Relaxed structures: Fm-3m HoS(100) on R32 Ni3Se2(10-11)

5 cells of HoS(100) on 4 of Ni3Se2(10-11), with [01-3] along [1-10-1]; the film is strained by −2.3% and −3.4% in the plane and +0.6% along its normal. The learned potential PET-MAD placed the film on the substrate, for up to three pairs of terminations. DFT then relaxed up to 6 Å on each side of the interface, with the rest of the substrate held and the rest of the film rigid, and the same atoms of each slab alone.

The interface (25 Ho, 36 Ni, 25 S and 24 Se atoms), relaxed in r2SCAN+rVV10:
110
Lattice="8.3799 0 0 -0.0966 8.3793 0 0 0 38.4" pbc="T T F"
Se 0.953 0.864 6.712
Se 5.143 0.864 6.712
Se 0.904 5.054 6.712
Se 5.095 5.054 6.712
Ni 0.007 2.937 7.021
Ni 4.197 2.937 7.021
Ni -0.041 7.127 7.021
Ni 4.149 7.127 7.021
Ni 3.053 0.894 7.858
Ni 7.243 0.894 7.858
Ni 3.005 5.084 7.858
Ni 7.194 5.084 7.858
Se 2.983 3.002 8.976
Se 7.173 3.002 8.976
Ni 0.927 4.16 8.951
Ni 5.117 4.16 8.951
Se 2.935 7.192 8.976
Se 7.125 7.192 8.976
Ni 0.879 8.35 8.951
Ni 5.069 8.35 8.951
Se 1.015 1.037 11.001
Se 5.205 1.037 11.001
Ni 4.098 3.101 11.03
Ni 8.288 3.101 11.03
Se 0.967 5.226 11.001
Se 5.157 5.226 11.001
Ni 4.049 7.29 11.03
Ni 8.239 7.29 11.03
Ni 3.093 0.988 12.071
Ni 7.283 0.988 12.071
Ni 3.045 5.178 12.071
Ni 7.235 5.178 12.071
Ni 0.953 4.155 13.105
Ni 5.151 4.15 13.096
Se 2.987 7.261 13.144
Ni 0.903 8.34 13.116
Ni 5.094 8.35 13.101
Se 3.038 3.073 13.151
Se 7.236 3.071 13.154
Se 7.182 7.262 13.157
Se 1.114 1.02 15.21
Se 5.312 1.068 15.164
Ni -0.019 3.091 15.206
Ni 4.193 3.103 15.189
Se 1.033 5.248 15.177
Se 5.281 5.226 15.175
Ni 4.135 7.291 15.164
Ni 8.278 7.277 15.239
Ni 3.181 5.2 16.276
Ni 7.422 0.998 16.357
Ni 7.322 5.173 16.382
Ni 3.185 0.977 16.473
Ni 1.159 4.1 17.22
Ni 5.312 8.256 17.162
Se 3.215 3.107 17.329
Ni 1.017 8.219 17.314
Ni 5.277 4.084 17.383
Se 3.213 7.233 17.388
Se 7.412 3.073 17.475
Se 7.317 7.231 17.549
Ho 1.148 1.834 19.133
Ho 2.88 5.184 19.349
Ho 4.626 0.201 19.64
Ho 6.217 3.58 20.07
Ho 7.915 6.916 20.325
S 7.13 1.065 20.38
S 3.639 2.658 20.437
S 0.458 4.357 20.362
S 5.289 6.084 20.368
S 2.048 7.776 20.412
S 6.237 3.541 23.024
S 4.609 0.191 23.073
Ho 7.115 1.022 23.094
S 1.231 1.869 23.116
Ho 3.734 2.701 23.1
Ho 0.364 4.389 23.085
S 2.874 5.22 23.099
Ho 5.389 6.056 23.088
S 7.88 6.893 23.084
Ho 1.992 7.731 23.096
Ho 4.606 0.192 25.867
S 7.11 1.03 25.867
Ho 1.234 1.868 25.867
S 3.739 2.706 25.867
Ho 6.243 3.544 25.867
S 0.368 4.382 25.867
Ho 2.872 5.22 25.867
S 5.376 6.058 25.867
Ho 7.88 6.895 25.867
S 2.005 7.733 25.867
S 4.604 0.191 28.581
S 1.232 1.867 28.581
S 6.241 3.542 28.581
S 2.87 5.218 28.581
S 7.878 6.894 28.581
Ho 7.107 1.03 28.689
Ho 3.735 2.705 28.689
Ho 0.364 4.381 28.689
Ho 5.373 6.057 28.689
Ho 2.001 7.733 28.689
Ho 4.604 0.192 31.23
Ho 1.232 1.867 31.23
Ho 6.241 3.543 31.23
Ho 2.87 5.219 31.23
Ho 7.878 6.895 31.23
S 7.108 1.029 31.61
S 3.737 2.705 31.61
S 0.366 4.38 31.61
S 5.374 6.056 31.61
S 2.003 7.732 31.61

The strained slab of Fm-3m HoS(100) alone (25 Ho and 25 S atoms), relaxed in r2SCAN+rVV10:
50
Lattice="8.3799 0 0 -0.0966 8.3793 0 0 0 25.6" pbc="T T F"
S 7.146 0.996 7.118
S 3.775 2.672 7.117
S 0.403 4.348 7.117
S 5.412 6.024 7.118
S 2.041 7.699 7.117
Ho 4.642 0.158 7.518
Ho 1.27 1.834 7.518
Ho 6.279 3.51 7.518
Ho 2.908 5.186 7.518
Ho 7.916 6.861 7.518
Ho 7.146 0.996 9.989
Ho 3.774 2.671 9.989
Ho 0.403 4.347 9.989
Ho 5.412 6.023 9.99
Ho 2.04 7.699 9.989
S 4.641 0.158 10.127
S 1.27 1.833 10.127
S 6.279 3.509 10.127
S 2.907 5.185 10.127
S 7.916 6.861 10.127
Ho 4.641 0.157 12.806
S 7.146 0.995 12.806
Ho 1.27 1.833 12.806
S 3.774 2.671 12.806
Ho 6.279 3.509 12.806
S 0.403 4.347 12.806
Ho 2.907 5.185 12.806
S 5.412 6.023 12.806
Ho 7.916 6.861 12.806
S 2.04 7.699 12.806
S 4.639 0.156 15.52
S 1.268 1.832 15.52
S 6.277 3.508 15.52
S 2.905 5.184 15.52
S 7.914 6.859 15.52
Ho 7.142 0.995 15.628
Ho 3.771 2.671 15.628
Ho 0.4 4.347 15.628
Ho 5.408 6.022 15.628
Ho 2.037 7.698 15.628
Ho 4.639 0.157 18.169
Ho 1.268 1.833 18.169
Ho 6.277 3.509 18.169
Ho 2.905 5.184 18.169
Ho 7.914 6.86 18.169
S 7.144 0.994 18.549
S 3.772 2.67 18.549
S 0.401 4.346 18.549
S 5.41 6.022 18.549
S 2.039 7.698 18.549
